Relaxed crystal structures

TbCo2Ge2 (I4/mmm), relaxed in PBE:
{"group": "I4/mmm", "cell": {"a": 3.961, "c": 10.154}, "sites": [["Tb", "2a", 0, 0, 0], ["Co", "4d", 0, 0.5, 0.25], ["Ge", "4e", 0, 0, 0.3718]]}

NdCo2Ge2 (I4/mmm), relaxed in PBE:
{"group": "I4/mmm", "cell": {"a": 4.018, "c": 10.321}, "sites": [["Nd", "2a", 0, 0, 0], ["Co", "4d", 0, 0.5, 0.25], ["Ge", "4e", 0, 0, 0.3681]]}

TbCoGe2 (Cmcm), relaxed in PBE:
{"group": "Cmcm", "cell": {"a": 4.155, "b": 16.597, "c": 4.163}, "sites": [["Tb", "4c", 0, 0.1097, 0.25], ["Co", "4c", 0, 0.319, 0.25], ["Ge", "4c", 0, 0.4551, 0.25], ["Ge", "4c", 0, 0.7495, 0.25]]}

ErNi2Ge2 (I4/mmm), relaxed in PBE:
{"group": "I4/mmm", "cell": {"a": 4.058, "c": 9.754}, "sites": [["Er", "2a", 0, 0, 0], ["Ni", "4d", 0, 0.5, 0.25], ["Ge", "4e", 0, 0, 0.3716]]}

TbMn2Ge2 (I4/mmm), relaxed in PBE:
{"group": "I4/mmm", "cell": {"a": 3.946, "c": 10.844}, "sites": [["Tb", "2a", 0, 0, 0], ["Mn", "4d", 0, 0.5, 0.25], ["Ge", "4e", 0, 0, 0.3806]]}

CaBe2Ge2 (P4/nmm), relaxed in PBE:
{"group": "P4/nmm", "origin": 2, "cell": {"a": 4.032, "c": 9.863}, "sites": [["Ca", "2c", 0.25, 0.25, 0.2455], ["Be", "2a", 0.75, 0.25, 0], ["Be", "2c", 0.25, 0.25, 0.6349], ["Ge", "2b", 0.75, 0.25, 0.5], ["Ge", "2c", 0.25, 0.25, 0.8676]]}

Be2Ge (Fm-3m), relaxed in PBE:
{"group": "Fm-3m", "cell": {"a": 5.372}, "sites": [["Ge", "4a", 0, 0, 0], ["Be", "8c", 0.25, 0.25, 0.25]]}

MgRuGe (P4/nmm), relaxed in PBE:
{"group": "P4/nmm", "origin": 2, "cell": {"a": 4.175, "c": 6.056}, "sites": [["Ru", "2a", 0.75, 0.25, 0], ["Mg", "2c", 0.25, 0.25, 0.6858], ["Ge", "2c", 0.25, 0.25, 0.2281]]}

LiRuGe (P4/nmm), relaxed in PBE:
{"group": "P4/nmm", "origin": 2, "cell": {"a": 3.91, "c": 6.526}, "sites": [["Ru", "2a", 0.75, 0.25, 0], ["Li", "2c", 0.25, 0.25, 0.6624], ["Ge", "2c", 0.25, 0.25, 0.24]]}

LiRhGe (P4/nmm), relaxed in PBE:
{"group": "P4/nmm", "origin": 2, "cell": {"a": 4.06, "c": 6.168}, "sites": [["Rh", "2a", 0.75, 0.25, 0], ["Li", "2c", 0.25, 0.25, 0.6746], ["Ge", "2c", 0.25, 0.25, 0.2262]]}

Li2RhGe (F-43m), relaxed in PBE:
{"group": "F-43m", "cell": {"a": 5.963}, "sites": [["Ge", "4a", 0, 0, 0], ["Li", "4b", 0.5, 0.5, 0.5], ["Rh", "4c", 0.25, 0.25, 0.25], ["Li", "4d", 0.75, 0.75, 0.75]]}

DyCo2Ge2 (I4/mmm), relaxed in PBE:
{"group": "I4/mmm", "cell": {"a": 3.953, "c": 10.132}, "sites": [["Dy", "2a", 0, 0, 0], ["Co", "4d", 0, 0.5, 0.25], ["Ge", "4e", 0, 0, 0.3723]]}

Tb4Co7Ge6 (Im-3m), relaxed in PBE:
{"group": "Im-3m", "cell": {"a": 8.147}, "sites": [["Tb", "8c", 0.25, 0.25, 0.25], ["Co", "2a", 0, 0, 0], ["Co", "12d", 0.25, 0, 0.5], ["Ge", "12e", 0.3284, 0, 0]]}

YCo2Ge2 (I4/mmm), relaxed in PBE:
{"group": "I4/mmm", "cell": {"a": 3.956, "c": 10.143}, "sites": [["Y", "2a", 0, 0, 0], ["Co", "4d", 0, 0.5, 0.25], ["Ge", "4e", 0, 0, 0.3721]]}
